Relaxed structures: amorphous SiO2/HfO2 with an oxide layer of 75% Nb and 25% V

Each slab has the added oxide between SiO2 below and HfO2 above. Learned potentials melted, quenched and relaxed it. DFT then relaxed only its middle, for up to 12 steps.

A slab (Hf24Nb6O116Si24V2), relaxed in r2SCAN:
172
Lattice="10.5 0 0 0 10.5 0 0 0 30" pbc="T T F"
O 4.412 6.795 5.26
O 7.144 5.593 5.361
O 6.762 8.245 5.399
O 9.366 8.758 5.408
O 7.743 0.365 5.594
O 1.712 7.989 5.59
O 9.973 4.476 5.842
O 1.966 5.513 5.796
Si 6.051 6.814 5.775
Si 2.872 6.86 5.98
Si 7.913 9.271 5.989
O 7.751 3.126 6.139
Si 8.308 4.665 6.165
Si 0.274 8.526 6.228
O 5.55 1.588 6.269
Si 7.18 1.645 6.469
Si 0.908 4.649 6.702
O 0.64 10.018 6.719
O 3.124 0.401 6.82
O 1.903 3.441 7.225
Si 4.538 0.977 7.387
O 5.881 6.712 7.387
O 10.245 7.582 7.428
O 8.402 5.485 7.562
O 3.268 7.054 7.558
O 7.734 9.245 7.637
Si 1.796 0.036 7.69
O 4.245 4.676 7.762
O 7.498 1.3 8.047
O 0.429 5.288 8.134
Si 4.544 6.226 8.145
Si 3.195 3.532 8.237
Si 9.655 6.299 8.213
O 5.365 10.351 8.238
O 4.045 2.17 8.345
O 1.057 1.199 8.585
Si 6.973 10.341 8.596
O 2.264 9.379 8.736
O 9.296 6.466 9.742
O 4.516 6.59 9.708
O 2.769 3.835 9.767
Si 0.538 0.954 10.105
O 9.75 10.462 10.063
O 7.167 10.345 10.186
Si 2.52 9.386 10.367
O 6.797 6.116 10.682
O 1.735 0.216 10.923
O 0.272 2.331 10.878
Si 8.261 6.732 10.936
O 4.012 9.648 10.992
Si 8.524 9.895 10.962
Si 5.233 6.126 11.082
O 1.849 8.108 11.102
O 8.322 8.323 11.052
Si 3.447 3.604 11.217
O 4.117 2.128 11.38
O 4.631 4.669 11.46
Nb 4.333 0.532 12.332
Si 0.743 2.963 12.296
O 2.223 3.61 12.269
O 8.752 6.108 12.302
O 4.962 7.115 12.322
O 8.757 10.355 12.486
O 10.164 4.052 12.679
Si 1.465 7.831 12.671
O 0.861 6.352 12.78
O 5.968 0.74 13.089
Si 9.995 5.566 13.167
O 0.347 8.89 13.172
O 0.656 1.844 13.487
O 2.818 7.978 13.562
Si 9.391 9.406 13.664
O 3.31 0.441 13.83
Si 4.198 7.135 13.773
O 8.382 2.192 14.042
O 3.854 5.591 14.206
O 8.402 8.26 14.151
O 5.628 3.549 14.287
V 9.874 1.641 14.676
Nb 6.521 2.042 14.705
O 9.555 5.657 14.681
O 9.592 10.445 14.916
O 5.165 7.626 14.958
Nb 5.037 5.069 15.614
Hf 8.36 6.933 15.6
O 5.193 0.963 15.664
O 6.792 5.587 15.792
Nb 3.268 0.29 15.97
O 10.143 2.359 16.134
O 1.415 0.569 16.167
O 1.328 6.021 16.231
O 7.052 2.431 16.421
O 3.7 9.16 16.665
O 4.459 3.717 16.77
O 9.81 7.602 16.807
O 7.273 8.116 17.007
O 4.271 6.218 17.088
Hf 5.244 7.981 17.123
O 3.525 1.262 17.472
O 9.513 5.097 17.492
V 0.423 6.161 17.523
Hf 5.438 1.931 17.681
Nb 0.431 1.231 17.77
O 9.427 0.069 18.015
O 6.081 0.329 18.597
Hf 8.729 8.224 18.555
O 9.505 2.567 18.683
Hf 3.873 4.833 18.67
O 5.981 5.056 18.746
O 1.758 5.6 18.745
O 1.408 2.357 18.844
O 1.333 10.187 18.853
Hf 8.248 4.538 18.993
O 7.032 2.75 19.105
O 5.355 8.006 19.109
O 10.449 7.314 19.163
O 4.369 2.917 19.345
O 7.902 6.56 19.33
Hf 8.256 1.051 19.464
O 7.946 9.543 19.806
O 9.769 4.684 20.328
O 3.874 9.996 20.284
O 4.126 5.66 20.393
Hf 5.997 6.364 20.428
Hf 5.888 9.673 20.418
Nb 2.072 9.909 20.495
Hf 0.324 2.828 20.58
Hf 0.838 6.16 20.6
Hf 5.786 2.952 20.721
O 9.436 1.425 20.945
O 6.616 1.112 21.07
O 6.949 4.556 21.104
O 1.75 8.044 21.079
O 1.719 1.137 21.162
O 1.668 4.415 21.155
O 6.645 8.051 21.279
O 0.432 2.822 22.777
O 5.678 2.823 22.801
O 0.43 6.32 22.776
O 5.677 6.322 22.799
O 0.43 9.821 22.777
O 5.677 9.822 22.8
O 2.96 2.815 22.986
O 8.205 2.824 22.984
O 2.959 6.317 22.983
O 8.204 6.322 22.985
O 2.96 9.818 22.986
O 8.202 9.823 22.987
Hf 1.845 1.067 23.265
Hf 7.09 1.073 23.282
Hf 1.845 4.566 23.262
Hf 7.09 4.572 23.282
Hf 1.845 8.067 23.262
Hf 7.09 8.071 23.282
Hf 4.425 2.816 24.384
Hf 9.682 2.821 24.364
Hf 4.424 6.316 24.381
Hf 9.682 6.32 24.364
Hf 4.425 9.816 24.384
Hf 9.681 9.821 24.364
O 0.473 1.071 24.732
O 0.475 4.568 24.732
O 0.474 8.072 24.731
O 3.277 1.066 24.805
O 5.72 1.07 24.756
O 8.534 1.074 24.799
O 3.277 4.566 24.799
O 5.721 4.57 24.758
O 8.536 4.573 24.8
O 3.277 8.066 24.8
O 5.721 8.068 24.757
O 8.535 8.071 24.799

A slab (Hf24Nb6O116Si24V2), relaxed in r2SCAN:
172
Lattice="10.5 0 0 0 10.5 0 0 0 30" pbc="T T F"
O 4.008 6.889 5.285
O 0.987 2.714 5.423
O 1.86 5.415 5.411
O 1.375 8.033 5.468
O 0.278 0.039 5.615
O 5.607 4.732 5.655
O 6.736 7.254 5.669
O 9.162 8.438 5.822
Si 2.464 6.873 5.881
O 5.872 1.86 6.006
Si 0.933 4.253 6.044
Si 5.41 6.345 5.979
O 9.908 4.815 6.15
Si 0.179 8.973 6.122
Si 1.073 1.298 6.274
O 6.916 9.828 6.268
O 2.594 0.757 6.495
Si 6.163 3.413 6.472
O 7.766 3.491 6.491
Si 7.649 8.38 6.46
Si 6.219 0.589 7.003
Si 8.824 4.387 7.29
O 2.664 7.051 7.501
O 1.383 4.031 7.574
O 5.21 6.527 7.577
O 4.829 0.07 7.699
O 0.377 8.959 7.72
O 0.527 1.597 7.804
Si 3.307 0.58 7.95
O 5.564 3.476 7.973
O 8.032 5.595 7.97
O 7.292 1.156 8.115
O 7.77 8.082 8.07
Si 3.836 6.4 8.428
O 9.531 3.603 8.53
O 3.392 2.081 8.573
Si 0.557 3.048 8.552
O 3.46 4.846 8.551
Si 4.21 3.451 8.836
O 2.446 10.055 8.913
Si 8 6.807 9.041
Si 1.121 9.169 9.134
Si 7.043 0.873 9.713
O 4.169 7.102 9.844
O 9.381 6.893 9.889
O 1.365 7.733 9.85
O 8.17 10.269 9.999
O 5.654 0.09 10.105
O 1.172 2.97 10.059
O 6.795 6.628 10.098
O 0.215 9.938 10.224
O 4.753 3.478 10.32
O 0.896 5.348 10.749
Si 0.301 6.831 10.686
O 7.142 2.113 10.777
Si 5.423 6.957 10.885
Si 9.369 10.235 11.025
Si 1.377 3.95 11.37
Si 5.359 9.986 11.584
O 9.575 1.179 11.746
O 5.634 8.377 11.669
Si 4.516 4.133 11.756
O 5.052 5.679 11.844
O 2.899 4.056 11.965
O 3.792 10.16 11.96
O 0.183 7.288 12.232
O 8.993 9.182 12.188
O 1.584 0.954 12.293
Si 6.657 2.073 12.353
O 6.205 0.49 12.586
O 0.473 3.451 12.636
O 5.424 3.121 12.659
Nb 0.162 1.619 13.2
O 7.887 2.517 13.356
Nb 10.247 8.631 13.539
Nb 2.739 10.353 13.517
O 1.707 8.864 13.739
O 10.101 0.004 14.135
O 1.858 1.318 14.706
O 4.139 10.097 14.675
Si 7.583 2.754 14.979
O 9.632 7.736 14.98
O 6.217 1.957 15.18
O 7.391 4.348 15.287
O 8.863 2.081 15.797
Hf 5.308 0.435 16.027
O 7.417 10.253 16.096
V 2.133 1.41 16.523
O 3.815 1.659 16.666
Nb 8.704 0.51 17.041
V 7.252 4.886 17.007
O 8.742 5.771 17.005
Hf 9.837 7.39 17.014
O 1.689 10.39 17.115
O 1.214 2.641 17.199
O 9.786 9.504 17.34
O 6.103 6.036 17.372
O 0.995 6.514 17.444
O 6.789 3.219 17.471
O 5.322 9.788 17.551
O 7.684 0.701 18.649
O 10.187 1.217 18.977
O 9.826 7.516 19.042
O 2.286 1.255 19.131
O 2.174 4.689 19.104
O 7.47 4.891 19.129
O 7.274 8.008 19.118
O 10.227 4.627 19.186
Hf 1.111 10.09 19.186
O 5.176 1.235 19.331
O 4.971 4.682 19.253
O 4.817 7.919 19.292
O 1.853 8.15 19.264
Hf 6.062 9.739 19.345
Hf 1.026 2.947 19.362
Hf 6.161 2.998 19.36
Nb 1.025 6.297 19.376
Nb 6.171 6.41 19.558
Hf 8.876 1.036 20.557
O 7.74 2.776 20.576
Hf 8.877 4.628 20.636
Hf 8.751 8.112 20.643
Hf 3.641 1.202 20.67
Hf 3.553 4.626 20.689
Hf 3.413 8.19 20.692
O 7.673 9.891 20.815
O 2.428 9.989 20.798
O 2.426 2.925 20.9
O 2.413 6.377 20.874
O 10.224 9.813 20.851
O 7.6 6.393 20.987
O 10.219 2.83 21.062
O 4.993 6.312 21.148
O 10.247 6.331 21.105
O 4.902 9.831 21.078
O 4.948 2.954 21.152
O 3.824 1.108 22.769
O 9.074 1.112 22.758
O 3.823 4.608 22.769
O 9.077 4.614 22.755
O 3.82 8.115 22.77
O 9.074 8.122 22.755
O 1.105 1.113 22.96
O 6.352 1.11 22.963
O 1.106 4.61 22.957
O 6.352 4.613 22.955
O 1.103 8.114 22.962
O 6.349 8.113 22.956
Hf 5.238 2.861 23.249
Hf 10.491 2.86 23.24
Hf 5.237 6.362 23.25
Hf 10.493 6.362 23.238
Hf 10.489 9.864 23.243
Hf 5.235 9.861 23.252
Hf 7.829 1.111 24.346
Hf 7.828 4.613 24.34
Hf 7.827 8.113 24.341
Hf 2.575 1.109 24.355
Hf 2.574 4.607 24.353
Hf 2.573 8.111 24.356
O 3.872 2.857 24.725
O 9.122 2.863 24.711
O 3.872 6.36 24.725
O 9.124 6.365 24.708
O 3.871 9.86 24.731
O 9.123 9.864 24.718
O 1.427 2.862 24.776
O 6.682 2.865 24.771
O 1.43 6.359 24.771
O 6.683 6.364 24.769
O 1.427 9.863 24.776
O 6.681 9.86 24.774

A slab (Hf24Nb6O116Si24V2), relaxed in r2SCAN:
172
Lattice="10.5 0 0 0 10.5 0 0 0 30" pbc="T T F"
O 7.545 0.778 5.293
O 10.329 0.141 5.409
O 1.851 8.677 5.52
O 4.796 1.503 5.636
O 2.401 5.958 5.738
O 2.276 0.732 5.786
O 6.737 3.185 5.805
Si 8.825 0.057 6.021
Si 6.364 1.635 6.05
O 4.416 7.71 6.022
O 8.548 8.969 6.016
Si 1.202 10.078 6.114
O 6.147 5.694 6.216
Si 2.773 7.508 6.174
O 2.776 3.269 6.296
Si 3.366 1.736 6.403
Si 2.027 4.667 6.706
O 0.393 4.509 6.752
Si 6.69 4.343 6.917
O 9.346 6.672 6.957
Si 5.548 6.995 6.978
Si 8.456 7.984 7.282
O 8.212 4.478 7.46
O 6.854 7.806 7.49
O 8.913 0.657 7.553
O 6.475 1.238 7.632
Si 9.656 5.201 7.568
O 0.888 9.844 7.704
O 2.497 7.604 7.773
O 3.584 1.217 7.919
O 5.593 3.934 8.059
O 2.55 5.073 8.194
O 4.798 6.534 8.338
Si 7.773 1.135 8.615
O 9.142 8.653 8.586
Si 3.217 6.475 8.684
Si 0.05 9.358 9.007
O 10.115 5.268 9.116
O 8.49 2.402 9.254
Si 3.565 1.327 9.53
O 7.353 0.03 9.721
O 10.269 0.264 9.775
Si 5.527 3.77 9.761
O 2.034 1.634 9.953
O 4.389 2.628 9.997
O 2.927 6.718 10.218
O 0.586 8.487 10.266
O 4.115 10.427 10.268
O 5.058 5.182 10.505
O 6.77 3.294 10.63
Si 0.63 1.292 10.662
Si 9.994 5.347 10.745
Si 8.443 2.814 10.854
O 10.189 2.476 11.094
Si 4.187 6.363 11.172
O 8.827 4.388 11.301
O 0.999 5.071 11.339
O 4.851 7.854 11.324
Si 7.619 10.463 11.316
O 9.563 6.794 11.398
Si 4.706 9.486 11.479
Si 10.059 8.319 11.552
O 8.767 9.324 11.681
O 8.031 1.45 11.818
O 1.175 0.434 11.988
O 6.166 10.015 11.957
O 3.437 5.703 12.473
Si 1.973 5.006 12.599
O 3.554 9.626 12.703
O 0.516 8.574 12.891
O 2.042 3.471 13.118
Nb 1.83 9.9 13.355
O 6.465 7.455 13.483
O 6.359 4.772 13.617
O 1.288 5.829 13.854
O 4.156 2.456 14.138
Si 2.551 2.533 14.322
V 7.072 6.292 14.327
O 8.85 6.372 14.298
O 1.792 1.094 14.406
O 6.611 1.683 14.629
Nb 5.745 3.407 14.714
O 10.019 3.752 15.03
Nb 10.367 5.51 14.983
O 2.062 8.981 15.205
O 7.385 9.103 15.407
Nb 7.56 0.412 15.618
O 9.288 1 15.731
O 2.088 3.144 15.814
O 4.586 4.331 15.86
O 6.713 6.568 16.032
O 7.104 3.956 16.119
Hf 0.192 2.258 16.413
O 0.375 5.964 16.706
V 2.831 8.497 16.667
O 2.954 6.912 16.765
O 4.454 9.167 16.802
Hf 6.538 8.314 17.18
O 6.778 0.283 17.28
O 4.02 1.598 17.315
Hf 3.602 3.464 17.322
O 1.054 0.814 17.352
Nb 6.945 4.83 17.772
O 10.116 3.235 18.059
O 8.649 5.5 18.373
O 6.064 6.63 18.364
O 8.183 8.598 18.377
O 2.251 9.123 18.37
O 5.193 4.103 18.497
Hf 0.151 5.212 18.545
Hf 4.032 0.043 18.615
O 7.427 3.115 18.606
O 2.08 4.1 18.587
O 9.167 0.83 18.978
O 5.647 9.148 18.952
Hf 0.605 0.355 19.208
Hf 7.268 0.183 19.312
O 2.543 1.355 19.54
O 5.386 1.134 19.562
O 0.363 6.916 19.656
Hf 8.982 2.775 20.089
Hf 5.863 2.999 20.189
O 3.736 6.791 20.222
Hf 5.588 7.559 20.231
Hf 8.909 7.845 20.153
Hf 2.199 8.012 20.216
Nb 2.011 3.037 20.263
O 0.377 1.842 20.529
O 0.355 4.265 20.54
O 7.39 6.792 20.624
O 0.392 9.337 20.552
O 3.623 9.478 20.577
O 7.464 1.626 20.716
O 3.792 3.649 20.672
O 7.55 9.359 20.74
O 7.426 4.172 20.752
O 2.102 2.984 22.308
O 5.603 2.983 22.306
O 9.105 2.985 22.304
O 2.095 8.235 22.301
O 5.604 8.233 22.301
O 9.114 8.235 22.301
O 2.102 0.262 22.495
O 5.603 0.259 22.497
O 9.105 0.262 22.492
O 2.1 5.51 22.497
O 5.601 5.508 22.498
O 9.102 5.511 22.493
Hf 0.35 4.393 22.788
Hf 3.849 4.394 22.791
Hf 7.353 4.395 22.788
Hf 0.353 9.643 22.786
Hf 3.85 9.648 22.784
Hf 7.356 9.646 22.782
Hf 2.102 1.728 23.89
Hf 5.603 1.73 23.887
Hf 9.105 1.729 23.886
Hf 2.099 6.982 23.885
Hf 5.603 6.981 23.884
Hf 9.104 6.981 23.884
O 0.353 0.578 24.313
O 3.852 0.582 24.311
O 7.354 0.581 24.311
O 0.348 3.021 24.262
O 3.853 3.024 24.263
O 7.354 3.023 24.259
O 0.35 5.829 24.313
O 3.851 5.834 24.313
O 7.353 5.833 24.311
O 0.353 8.273 24.264
O 3.849 8.274 24.252
O 7.355 8.274 24.252

A slab (Hf24Nb6O116Si24V2), relaxed in r2SCAN:
172
Lattice="10.5 0 0 0 10.5 0 0 0 30" pbc="T T F"
O 6.318 6.711 5.329
O 3.939 5.173 5.352
O 8.316 8.392 5.508
O 9.181 1.003 5.649
O 1.421 1.264 5.583
O 1.202 4.577 5.648
O 3.978 0.631 5.784
O 8.992 4.563 5.846
O 5.67 9.144 5.816
O 0.269 9.429 5.784
O 10.44 6.802 5.855
O 6.534 1.057 6.008
Si 5.37 5.598 6.021
Si 6.825 8.054 6.09
Si 0.126 0.5 6.167
O 6.305 4.277 6.177
Si 2.709 4.539 6.24
Si 9.786 8.22 6.214
Si 10.389 5.257 6.328
Si 5.329 0.082 6.458
Si 2.78 1.459 6.452
O 3.137 3.019 6.537
Si 7.97 1.132 6.731
Si 7.769 4.099 6.836
O 8.038 2.604 7.366
O 4.993 6.322 7.422
O 2.613 5.385 7.624
O 7.034 8.044 7.719
O 0.086 0.824 7.779
O 9.595 8.329 7.83
O 8.042 10.459 7.843
O 2.591 0.856 7.953
O 10.423 5.112 7.963
O 5.168 0.045 8.081
O 7.86 4.992 8.185
Si 8.206 8.943 8.408
Si 3.793 6.082 8.465
Si 1.27 0.757 8.88
Si 9.235 4.966 9.055
O 3.258 7.41 9.203
O 4.462 5.086 9.539
O 1.191 9.806 9.603
Si 5.078 0.219 9.693
O 1.205 1.864 10.043
O 9.356 3.69 10.033
O 9.282 6.293 9.974
O 8.196 8.743 9.996
O 4.181 1.516 10.185
O 6.53 0.511 10.378
O 4.597 9.318 10.364
Si 3.677 8.018 10.656
Si 8.981 7.601 10.857
Si 4.85 5.269 11.09
Si 1.046 9.307 11.145
O 6.425 5.227 11.408
O 10.346 8.273 11.373
O 4.329 6.775 11.501
O 2.419 8.543 11.513
Si 4.112 2.315 11.631
Si 9.15 3.302 11.601
Si 1.179 1.689 11.672
O 8.006 2.172 11.731
O 4.181 3.933 11.724
Si 6.814 1.114 11.855
O 0.802 0.147 12.035
O 8.087 7.156 12.118
O 0.045 2.71 12.198
O 2.658 1.973 12.272
O 5.42 1.742 12.434
O 8.703 4.591 12.446
Si 7.506 5.695 12.539
O 7.298 10.461 12.924
O 6.858 5.792 13.997
O 1.362 7.683 14.002
O 9.183 8.734 14.632
O 2.748 10.233 14.747
Nb 7.819 10.156 14.696
O 9.261 5.838 14.833
O 9.189 0.991 14.949
V 2.396 8.492 15.064
Nb 10.23 7.324 15.318
O 3.877 7.589 15.415
O 6.549 8.761 15.421
O 6.65 0.766 15.645
O 6.887 3.652 15.637
Nb 7.561 5.342 15.819
O 2.107 2.801 15.938
O 1.132 5.393 16.16
Nb 2.886 0.879 16.321
O 1.382 8.348 16.354
O 1.041 0.497 16.545
Nb 5.334 8.075 16.559
Nb 9.777 1.079 16.748
O 4.303 2.143 16.743
O 6.184 6.403 16.69
Hf 6.333 2.253 16.923
O 4.042 9.86 16.902
V 1.424 3.997 16.962
O 9.444 7.333 16.959
O 10.418 2.909 17.175
O 8.88 9.998 17.223
O 8.598 4.954 17.342
O 8.162 2.023 17.722
O 2.731 4.119 18.224
O 5.724 8.555 18.418
O 2.734 1.006 18.477
O 5.749 3.764 18.463
O 5.463 1.062 18.725
O 0.38 4.666 18.721
Hf 9.597 6.299 18.764
O 10.278 0.94 18.888
Hf 4 2.697 18.93
O 0.342 8.024 18.919
O 3.147 8.059 18.857
Hf 9.328 3.183 19.038
Hf 3.967 9.783 19.019
Hf 9.429 9.466 19.153
O 8.276 7.663 19.46
O 8.39 4.917 19.778
Hf 6.539 4.396 20.245
O 7.761 9.967 20.183
Hf 1.313 1.022 20.284
O 7.781 2.595 20.294
Hf 1.777 7.866 20.323
Hf 6.53 8.108 20.251
Hf 6.595 1.042 20.379
O 2.583 2.713 20.431
Hf 1.607 4.588 20.37
O 2.538 9.899 20.504
O 2.745 6.119 20.601
O 5.784 6.266 20.613
O 0.036 2.83 20.703
O 0.146 6.233 20.733
O 5.247 9.742 20.744
O 5.207 2.774 20.77
O 0.011 9.842 20.825
O 1.209 1.011 22.418
O 6.459 1.012 22.42
O 1.21 4.521 22.415
O 6.46 4.517 22.419
O 1.211 8.018 22.416
O 6.46 8.018 22.419
O 3.932 1.021 22.613
O 9.181 1.022 22.613
O 3.932 4.521 22.614
O 9.181 4.521 22.611
O 3.932 8.02 22.612
O 9.183 8.02 22.613
Hf 5.046 2.771 22.906
Hf 10.295 2.772 22.902
Hf 5.047 6.272 22.903
Hf 10.298 6.271 22.9
Hf 5.048 9.771 22.902
Hf 10.298 9.771 22.9
Hf 2.462 1.018 24.002
Hf 7.712 1.018 24.004
Hf 2.461 4.52 24.001
Hf 7.712 4.52 24.004
Hf 2.461 8.019 24.002
Hf 7.713 8.019 24.003
O 1.169 2.772 24.371
O 3.609 2.77 24.429
O 6.419 2.77 24.377
O 8.86 2.772 24.429
O 1.168 6.272 24.373
O 3.609 6.27 24.427
O 6.419 6.274 24.375
O 8.861 6.268 24.428
O 1.168 9.771 24.373
O 3.609 9.77 24.426
O 6.419 9.771 24.375
O 8.86 9.77 24.426

A slab (Hf24Nb6O116Si24V2), relaxed in r2SCAN:
172
Lattice="10.5 0 0 0 10.5 0 0 0 30" pbc="T T F"
O 1.486 5.811 5.243
O 1.448 0.438 5.537
O 2.027 2.975 5.499
O 0.643 8.482 5.599
O 9.312 0.175 5.918
O 3.98 1.221 5.914
O 10.128 4.132 5.996
Si 1.259 4.335 5.956
O 6.756 0.891 6.08
Si 2.407 1.551 6.233
Si 1.515 7.2 6.152
O 5.111 9.277 6.161
Si 0.287 9.986 6.159
O 3.102 7.544 6.366
Si 5.26 0.381 6.485
Si 8.188 0.898 6.892
Si 4.492 8.036 7.044
O 8.543 2.497 7.219
O 7.865 5.227 7.173
O 5.612 6.841 7.239
Si 9.067 4.085 7.251
O 1.867 4.511 7.459
O 0.76 6.857 7.558
O 0.387 9.993 7.782
O 2.063 1.444 7.863
Si 6.961 6.324 8.038
O 5.217 0.581 8.086
O 8.077 10.421 8.237
Si 0.943 5.465 8.379
O 10.018 4.666 8.502
O 7.754 7.709 8.471
O 4.125 8.691 8.501
Si 0.948 0.635 8.783
Si 7.798 9.16 9.213
Si 4.861 9.972 9.194
O 10.418 1.862 9.317
O 6.496 5.438 9.325
O 8.041 3.248 9.675
O 1.695 5.836 9.756
O 6.296 9.445 9.844
O 3.865 0.163 10.21
O 9.072 9.066 10.216
O 1.033 10.243 10.163
Si 9.412 2.632 10.361
Si 6.974 4.291 10.36
O 5.702 3.477 10.968
Si 10.453 9.362 11.035
Si 2.513 5.533 11.119
O 2.634 3.904 11.153
O 10.062 3.866 11.23
O 3.858 6.46 11.342
O 8.833 1.604 11.474
O 7.718 4.983 11.605
O 0.767 8.085 11.616
Si 3.866 0.379 11.798
O 2.616 1.383 12.083
O 5.206 1.187 12.239
Si 9.169 4.77 12.29
Si 5.414 2.79 12.407
O 3.877 9.401 12.437
O 9.967 10.022 12.42
Si 2.62 2.969 12.474
O 1.653 5.824 12.45
O 9.66 6.279 12.545
V 4.317 7.665 12.659
Si 9.021 0.752 12.833
Si 0.582 6.971 12.786
O 4.059 3.31 13.154
O 5.829 7.545 13.275
O 6.583 3.101 13.44
O 7.603 0.399 13.479
O 1.411 3.203 13.53
O 9.083 3.939 13.68
O 3.364 7.287 13.934
O 9.889 1.466 14.004
O 7.686 5.844 14.422
O 0.802 7.396 14.355
Si 0.711 2.148 14.537
O 1.871 0.98 14.723
Nb 7.531 3.89 14.865
O 7.646 8.94 15.237
Hf 6.869 0.336 15.303
Nb 6.945 7.23 15.393
O 4.796 0.202 15.713
O 7.598 2.122 15.725
O 5.946 4.575 15.742
Nb 2.216 7.262 15.668
O 3.203 5.693 16.013
O 0.469 2.721 16.057
O 5.211 7.636 16.102
Nb 3.029 0.963 16.166
O 2.914 8.938 16.207
O 3.384 2.733 16.399
O 8.893 4.354 16.494
Hf 4.407 4.39 16.956
O 7.505 6.685 17.059
V 9.95 3.412 17.331
O 1.287 6.961 17.288
Hf 4.737 9.09 17.286
O 6.636 10.14 17.351
O 1.875 0.51 17.507
O 5.723 2.614 17.663
O 8.947 2.355 18.298
O 0.282 4.218 18.61
O 5.747 4.885 18.573
O 9.089 10.443 18.605
O 4.203 0.394 18.735
O 3.254 5.023 18.738
Nb 7.008 3.064 18.808
O 5.956 8.186 18.752
O 3.457 8.259 18.822
Hf 7.169 6.432 19.046
Nb 7.425 9.781 19.028
O 8.2 4.689 19.096
Hf 2.095 6.673 19.084
O 8.458 8.053 19.118
Hf 2.22 10.257 19.346
O 7.048 1.212 19.633
O 1.048 8.65 19.645
O 0.954 1.054 20.084
Hf 9.555 1.131 20.231
O 0.565 6.272 20.326
Hf 4.511 4.683 20.378
Hf 9.75 4.714 20.398
Hf 5.027 1.177 20.479
O 6.015 3.166 20.459
Hf 9.884 8.044 20.514
Hf 4.772 8.164 20.501
O 5.839 6.41 20.615
O 6.064 9.781 20.649
O 3.618 2.838 20.88
O 8.934 2.926 20.935
O 8.622 6.358 20.932
O 3.326 6.484 20.904
O 8.838 9.846 20.979
O 3.457 9.95 20.977
O 4.632 1.142 22.589
O 9.879 1.152 22.577
O 4.636 4.645 22.587
O 9.881 4.649 22.581
O 4.636 8.137 22.592
O 9.884 8.146 22.582
O 2.106 1.137 22.773
O 7.352 1.152 22.781
O 2.106 4.637 22.775
O 7.354 4.654 22.786
O 2.11 8.136 22.78
O 7.354 8.149 22.784
Hf 3.222 2.889 23.067
Hf 8.467 2.901 23.066
Hf 3.224 6.385 23.07
Hf 8.47 6.401 23.07
Hf 3.222 9.888 23.072
Hf 8.467 9.901 23.064
Hf 0.632 1.14 24.161
Hf 5.884 1.147 24.175
Hf 0.633 4.637 24.165
Hf 5.883 4.647 24.177
Hf 0.634 8.138 24.166
Hf 5.885 8.145 24.179
O 4.589 2.897 24.544
O 9.84 2.897 24.537
O 9.838 6.395 24.543
O 9.836 9.901 24.535
O 1.781 2.886 24.588
O 7.032 2.898 24.597
O 1.779 6.385 24.589
O 4.586 6.389 24.552
O 7.031 6.401 24.603
O 1.777 9.887 24.589
O 4.586 9.894 24.55
O 7.029 9.898 24.594
